Relaxed structures from a DFT study of CdMe2 adsorbed on α-cristobalite SiO2(101) with 4.9 single silanols per nm²

They can include metastable forms and reference structures, such as a clean host or a free molecule. Learned potentials proposed many of the starting structures, and made any amorphous part.

A slab (C2CdH22O64Si32), relaxed in r2SCAN+rVV10 with the first 40 atoms held:
121
Lattice="12.8567 0 0 -2.0524 12.6918 0 0 0 29" pbc="T T F"
H 7.08 2.814 5
H 3.353 5.987 5
H -0.375 9.16 5
H 8.755 12.333 5
H 1.73 0.184 5.474
H 10.859 3.357 5.474
H 7.132 6.53 5.474
H 3.405 9.703 5.474
O 5.86 1.102 6.332
O 2.133 4.275 6.332
O 11.262 7.448 6.332
O 7.535 10.621 6.332
Si 6.589 2.542 6.355
Si 2.862 5.715 6.355
Si -0.866 8.888 6.355
Si 8.264 12.061 6.355
Si 2.254 0.294 6.843
O 9.267 0.518 6.773
Si 11.383 3.467 6.843
O 5.539 3.691 6.773
Si 7.656 6.64 6.843
O 1.812 6.864 6.773
Si 3.929 9.813 6.843
O 10.941 10.037 6.773
O 0 2.816 6.898
O 9.129 5.989 6.898
O 5.402 9.162 6.898
O 1.675 12.335 6.898
Si 5.232 0.017 7.345
O 2.383 1.84 7.29
Si 1.505 3.19 7.345
O 11.512 5.013 7.29
Si 10.634 6.363 7.345
O 7.785 8.186 7.29
Si 6.907 9.536 7.345
O 4.058 11.358 7.29
O 7.806 2.577 7.414
O 4.078 5.75 7.414
O 0.351 8.923 7.414
O 9.48 12.096 7.414
Si 10.774 11.236 7.849
Si 9.108 1.719 7.853
O 10.408 2.676 7.863
Si 5.379 4.894 7.853
O 6.681 5.849 7.862
Si 1.649 8.065 7.853
O 2.952 9.021 7.864
O -0.774 12.187 7.866
O 5.232 0.623 8.845
O 1.53 3.825 8.826
O 10.667 7.009 8.82
O 6.946 10.183 8.819
O 10.526 10.655 9.333
O 8.931 1.151 9.354
O 5.202 4.338 9.36
O 1.455 7.494 9.352
O 0.115 2.124 10.241
O 9.226 5.321 10.217
O 5.471 8.516 10.207
Si 4.597 0.406 10.315
Si 0.871 3.557 10.269
Si 9.999 6.744 10.258
Si 6.273 9.924 10.254
O 1.717 11.705 10.325
O -0.166 4.75 10.606
O 8.967 7.935 10.598
O 5.259 11.132 10.591
O 3.622 1.643 10.67
Si 9.42 1.358 10.886
Si 5.687 4.559 10.892
Si 1.93 7.684 10.889
Si 11.043 10.822 10.856
O -0.348 10.164 10.993
O 10.89 0.742 11.127
O 7.154 3.939 11.138
O 3.413 7.09 11.114
O 9.53 2.921 11.274
O 5.806 6.126 11.272
O 2.028 9.243 11.306
O -1.661 12.379 11.258
O 5.781 0.39 11.42
Si 12.444 1.083 11.375
O 2.027 3.595 11.395
Si 8.704 4.302 11.373
O 11.16 6.761 11.385
Si 4.952 7.492 11.356
O 7.425 9.924 11.387
Si 1.159 10.605 11.373
Si -0.386 5.884 11.744
O 8.367 0.578 11.832
Si 3.371 2.788 11.793
O 4.634 3.797 11.849
O 0.895 6.869 11.83
Si 8.738 9.053 11.75
O 10.013 10.045 11.834
Si 5.071 12.245 11.752
O -0.179 1.754 12.841
O 8.935 5.011 12.824
O 5.144 8.223 12.805
O 1.273 11.286 12.842
H 0.713 1.678 13.206
O 3.034 2.156 13.246
H 9.836 4.957 13.172
O -0.747 5.178 13.167
H 6.035 8.179 13.18
O 8.389 8.325 13.163
H 4.893 10.526 13.175
O 4.905 11.493 13.192
H 8.713 7.426 13.29
H -0.335 4.33 13.361
H 1.365 10.713 13.613
H 5.92 1.943 13.69
H 3.766 1.803 13.771
C 5.772 1.65 14.732
H 2.875 9.591 14.719
Cd 3.135 12.303 14.963
H 6.75 1.711 15.217
H 5.136 2.389 15.222
C 2.564 10.312 15.482
H 1.49 10.199 15.653
H 3.055 10.02 16.412

A slab (C2CdH22O64Si32), relaxed in r2SCAN+rVV10 with the first 40 atoms held:
121
Lattice="12.8567 0 0 -2.0524 12.6918 0 0 0 29" pbc="T T F"
H 7.08 2.814 5
H 3.353 5.987 5
H -0.375 9.16 5
H 8.755 12.333 5
H 1.73 0.184 5.474
H 10.859 3.357 5.474
H 7.132 6.53 5.474
H 3.405 9.703 5.474
O 5.86 1.102 6.332
O 2.133 4.275 6.332
O 11.262 7.448 6.332
O 7.535 10.621 6.332
Si 6.589 2.542 6.355
Si 2.862 5.715 6.355
Si -0.866 8.888 6.355
Si 8.264 12.061 6.355
Si 2.254 0.294 6.843
O 9.267 0.518 6.773
Si 11.383 3.467 6.843
O 5.539 3.691 6.773
Si 7.656 6.64 6.843
O 1.812 6.864 6.773
Si 3.929 9.813 6.843
O 10.941 10.037 6.773
O 0 2.816 6.898
O 9.129 5.989 6.898
O 5.402 9.162 6.898
O 1.675 12.335 6.898
Si 5.232 0.017 7.345
O 2.383 1.84 7.29
Si 1.505 3.19 7.345
O 11.512 5.013 7.29
Si 10.634 6.363 7.345
O 7.785 8.186 7.29
Si 6.907 9.536 7.345
O 4.058 11.358 7.29
O 7.806 2.577 7.414
O 4.078 5.75 7.414
O 0.351 8.923 7.414
O 9.48 12.096 7.414
Si 10.774 11.236 7.849
Si 9.108 1.719 7.852
O 10.408 2.676 7.864
Si 5.379 4.894 7.853
O 6.681 5.848 7.862
Si 1.65 8.065 7.853
O 2.952 9.021 7.864
O -0.774 12.187 7.866
O 5.232 0.623 8.846
O 1.53 3.826 8.825
O 10.667 7.009 8.82
O 6.947 10.183 8.819
O 10.525 10.655 9.333
O 8.93 1.151 9.354
O 5.201 4.338 9.36
O 1.456 7.495 9.353
O 0.116 2.124 10.242
O 9.228 5.32 10.217
O 5.474 8.514 10.206
Si 4.597 0.404 10.315
Si 0.871 3.557 10.269
Si 10 6.744 10.258
Si 6.274 9.923 10.253
O 1.715 11.704 10.322
O -0.166 4.75 10.607
O 8.966 7.934 10.599
O 5.259 11.13 10.589
O 3.622 1.641 10.67
Si 9.42 1.357 10.886
Si 5.687 4.558 10.892
Si 1.931 7.684 10.89
Si 11.043 10.822 10.856
O -0.349 10.163 10.992
O 10.89 0.741 11.125
O 7.155 3.938 11.135
O 3.414 7.092 11.114
O 9.531 2.92 11.275
O 5.806 6.124 11.273
O 2.028 9.244 11.306
O -1.66 12.379 11.258
O 5.779 0.385 11.421
Si 12.444 1.082 11.375
O 2.028 3.595 11.395
Si 8.705 4.301 11.372
O 11.161 6.761 11.384
Si 4.953 7.491 11.357
O 7.425 9.924 11.387
Si 1.158 10.605 11.371
Si -0.385 5.885 11.745
Si 8.738 9.052 11.75
O 8.366 0.577 11.83
Si 3.371 2.787 11.792
O 4.635 3.794 11.849
O 0.896 6.869 11.83
O 10.013 10.044 11.834
Si 5.072 12.242 11.751
O -0.18 1.753 12.841
O 8.934 5.012 12.822
O 5.148 8.223 12.805
O 1.27 11.288 12.84
H 0.713 1.682 13.204
O 3.032 2.156 13.246
H 9.835 4.96 13.171
O -0.747 5.181 13.168
H 6.04 8.182 13.176
O 8.388 8.324 13.162
H 4.898 10.522 13.173
O 4.909 11.489 13.19
H 8.71 7.424 13.288
H -0.337 4.332 13.363
H 1.374 10.718 13.611
H 5.917 1.943 13.696
H 3.762 1.796 13.769
C 5.767 1.644 14.736
H 2.868 9.58 14.703
Cd 3.139 12.293 14.96
H 6.743 1.708 15.225
H 5.124 2.378 15.226
C 2.567 10.3 15.471
H 1.493 10.191 15.652
H 3.066 10.003 16.396

A slab (C2CdH22O64Si32), relaxed in r2SCAN+rVV10 with the first 40 atoms held:
121
Lattice="12.8567 0 0 -2.0524 12.6918 0 0 0 29" pbc="T T F"
H 7.08 2.814 5
H 3.353 5.987 5
H -0.375 9.16 5
H 8.755 12.333 5
H 1.73 0.184 5.474
H 10.859 3.357 5.474
H 7.132 6.53 5.474
H 3.405 9.703 5.474
O 5.86 1.102 6.332
O 2.133 4.275 6.332
O 11.262 7.448 6.332
O 7.535 10.621 6.332
Si 6.589 2.542 6.355
Si 2.862 5.715 6.355
Si -0.866 8.888 6.355
Si 8.264 12.061 6.355
Si 2.254 0.294 6.843
O 9.267 0.518 6.773
Si 11.383 3.467 6.843
O 5.539 3.691 6.773
Si 7.656 6.64 6.843
O 1.812 6.864 6.773
Si 3.929 9.813 6.843
O 10.941 10.037 6.773
O 0 2.816 6.898
O 9.129 5.989 6.898
O 5.402 9.162 6.898
O 1.675 12.335 6.898
Si 5.232 0.017 7.345
O 2.383 1.84 7.29
Si 1.505 3.19 7.345
O 11.512 5.013 7.29
Si 10.634 6.363 7.345
O 7.785 8.186 7.29
Si 6.907 9.536 7.345
O 4.058 11.358 7.29
O 7.806 2.577 7.414
O 4.078 5.75 7.414
O 0.351 8.923 7.414
O 9.48 12.096 7.414
Si 10.781 11.24 7.847
Si 9.106 1.718 7.852
O 10.406 2.675 7.863
Si 5.377 4.891 7.851
O 6.679 5.847 7.864
Si 1.651 8.064 7.853
O 2.951 9.022 7.864
O -0.774 12.195 7.862
O 5.247 0.655 8.826
O 1.536 3.843 8.818
O 10.627 7 8.83
O 6.921 10.179 8.824
O 8.924 1.126 9.344
O 5.18 4.3 9.34
O 10.603 10.668 9.345
O 1.467 7.486 9.353
O 0.046 2.217 10.228
O 5.443 8.534 10.235
Si 4.586 0.439 10.277
Si 0.854 3.618 10.255
O 9.179 5.388 10.31
Si 9.976 6.796 10.292
Si 6.241 9.944 10.265
O 1.739 11.719 10.286
O 3.574 1.653 10.604
O -0.142 4.844 10.582
O 8.995 8.03 10.64
O 5.234 11.162 10.6
Si 9.402 1.358 10.876
Si 5.67 4.522 10.869
Si 1.948 7.705 10.884
Si 11.077 10.918 10.871
O 10.875 0.751 11.134
O 7.13 3.889 11.109
O 3.414 7.091 11.144
O -0.324 10.275 11.144
O 9.522 2.93 11.211
O 5.801 6.094 11.207
O 2.06 9.276 11.243
O -1.631 12.49 11.211
O 5.751 0.466 11.398
Si 12.417 1.156 11.36
O 2.007 3.626 11.391
Si 8.666 4.289 11.395
O 11.164 6.808 11.393
Si 4.968 7.464 11.363
O 7.388 9.951 11.402
Si 1.223 10.647 11.388
Si 3.336 2.778 11.747
Si -0.378 5.943 11.75
Si 5.018 12.287 11.75
O 8.35 0.581 11.83
O 4.607 3.773 11.834
Si 8.75 9.166 11.777
O 9.997 10.195 11.826
O 0.89 6.95 11.854
O -0.206 1.828 12.827
O 5.216 8.111 12.834
O 8.82 4.869 12.898
O 1.426 11.257 12.888
H 0.699 1.784 13.164
O 2.976 2.075 13.172
H 9.713 5.012 13.23
O -0.693 5.205 13.164
H 6.094 8.002 13.219
O 8.468 8.523 13.238
H 2.325 11.193 13.244
O 4.655 11.589 13.173
H -0.382 4.299 13.274
H 11.315 8.453 13.327
H 3.474 1.293 13.43
H 5.102 10.775 13.425
H 9.245 8.299 13.77
H 3.356 8.979 14.199
C -1.363 8.465 14.402
Cd 0.71 8.812 14.697
H 11.212 7.504 14.836
H 10.915 9.27 14.859
C 2.758 9.155 15.094
H 2.908 10.183 15.43
H 3.123 8.487 15.875

A slab (C2CdH22O64Si32), relaxed in r2SCAN+rVV10 with the first 40 atoms held:
121
Lattice="12.8567 0 0 -2.0524 12.6918 0 0 0 29" pbc="T T F"
H 7.08 2.814 5
H 3.353 5.987 5
H -0.375 9.16 5
H 8.755 12.333 5
H 1.73 0.184 5.474
H 10.859 3.357 5.474
H 7.132 6.53 5.474
H 3.405 9.703 5.474
O 5.86 1.102 6.332
O 2.133 4.275 6.332
O 11.262 7.448 6.332
O 7.535 10.621 6.332
Si 6.589 2.542 6.355
Si 2.862 5.715 6.355
Si -0.866 8.888 6.355
Si 8.264 12.061 6.355
Si 2.254 0.294 6.843
O 9.267 0.518 6.773
Si 11.383 3.467 6.843
O 5.539 3.691 6.773
Si 7.656 6.64 6.843
O 1.812 6.864 6.773
Si 3.929 9.813 6.843
O 10.941 10.037 6.773
O 0 2.816 6.898
O 9.129 5.989 6.898
O 5.402 9.162 6.898
O 1.675 12.335 6.898
Si 5.232 0.017 7.345
O 2.383 1.84 7.29
Si 1.505 3.19 7.345
O 11.512 5.013 7.29
Si 10.634 6.363 7.345
O 7.785 8.186 7.29
Si 6.907 9.536 7.345
O 4.058 11.358 7.29
O 7.806 2.577 7.414
O 4.078 5.75 7.414
O 0.351 8.923 7.414
O 9.48 12.096 7.414
Si 5.379 4.894 7.847
Si 9.106 1.718 7.853
O 10.406 2.676 7.864
O 6.681 5.849 7.863
Si 1.651 8.064 7.852
O 2.952 9.021 7.862
Si 10.779 11.236 7.851
O -0.776 12.193 7.864
O 5.226 0.654 8.83
O 1.519 3.832 8.825
O 10.648 7.001 8.826
O 6.939 10.191 8.817
O 5.2 4.322 9.344
O 1.47 7.472 9.344
O 10.582 10.645 9.34
O 8.921 1.14 9.353
O 0.04 2.189 10.237
O 5.45 8.562 10.226
Si 4.575 0.45 10.292
Si 0.839 3.598 10.266
O 9.196 5.372 10.287
Si 9.989 6.785 10.277
Si 6.257 9.964 10.255
O 1.725 11.735 10.31
O 3.595 1.686 10.64
O -0.167 4.817 10.601
O 8.976 7.998 10.605
O 5.259 11.188 10.582
Si 9.403 1.358 10.885
Si 5.676 4.573 10.87
Si 1.949 7.705 10.875
Si 11.072 10.867 10.868
O 10.868 0.743 11.144
O 7.13 3.928 11.14
O 3.422 7.097 11.133
O -0.324 10.235 11.108
O 9.515 2.928 11.246
O 5.826 6.144 11.21
O 2.069 9.277 11.209
O -1.653 12.439 11.206
O 5.762 0.463 11.393
Si 12.422 1.117 11.364
O 1.986 3.604 11.404
Si 8.678 4.3 11.387
O 11.155 6.812 11.398
Si 4.964 7.502 11.358
O 7.41 9.973 11.389
Si 1.212 10.635 11.394
Si 8.739 9.125 11.747
Si 5.024 12.287 11.749
Si 3.35 2.821 11.777
O 4.596 3.852 11.827
Si -0.382 5.942 11.75
O 0.897 6.929 11.83
O 10.01 10.118 11.834
O 8.345 0.601 11.854
O -0.188 1.762 12.836
O 5.197 8.175 12.825
O 8.876 4.91 12.888
O 1.366 11.214 12.898
H 0.691 1.654 13.22
O 3.07 2.178 13.238
H 9.772 4.842 13.249
O -0.744 5.246 13.175
H 6.103 8.131 13.163
O 8.377 8.423 13.172
H 2.26 11.356 13.229
O 4.706 11.549 13.164
H 5.922 2.114 13.329
H 5.017 10.643 13.274
H -0.293 4.434 13.429
H 8.877 7.645 13.435
H 3.846 1.95 13.769
H 10.814 2.646 14.209
C 6.099 2.116 14.404
Cd 8.169 2.475 14.705
H 5.823 1.149 14.829
H 5.514 2.913 14.87
C 10.214 2.829 15.102
H 10.361 3.863 15.425
H 10.583 2.173 15.892

The free adsorbate (C2CdH6), relaxed in r2SCAN+rVV10:
9
C2CdH6
Cd -0.003 -0.001 -0.011
C 0.589 1.993 -0.371
H 1.58 2.176 0.048
H 0.627 2.202 -1.44
H -0.11 2.692 0.089
C -0.591 -1.993 0.368
H -1.675 -2.064 0.462
H -0.144 -2.353 1.296
H -0.274 -2.652 -0.441
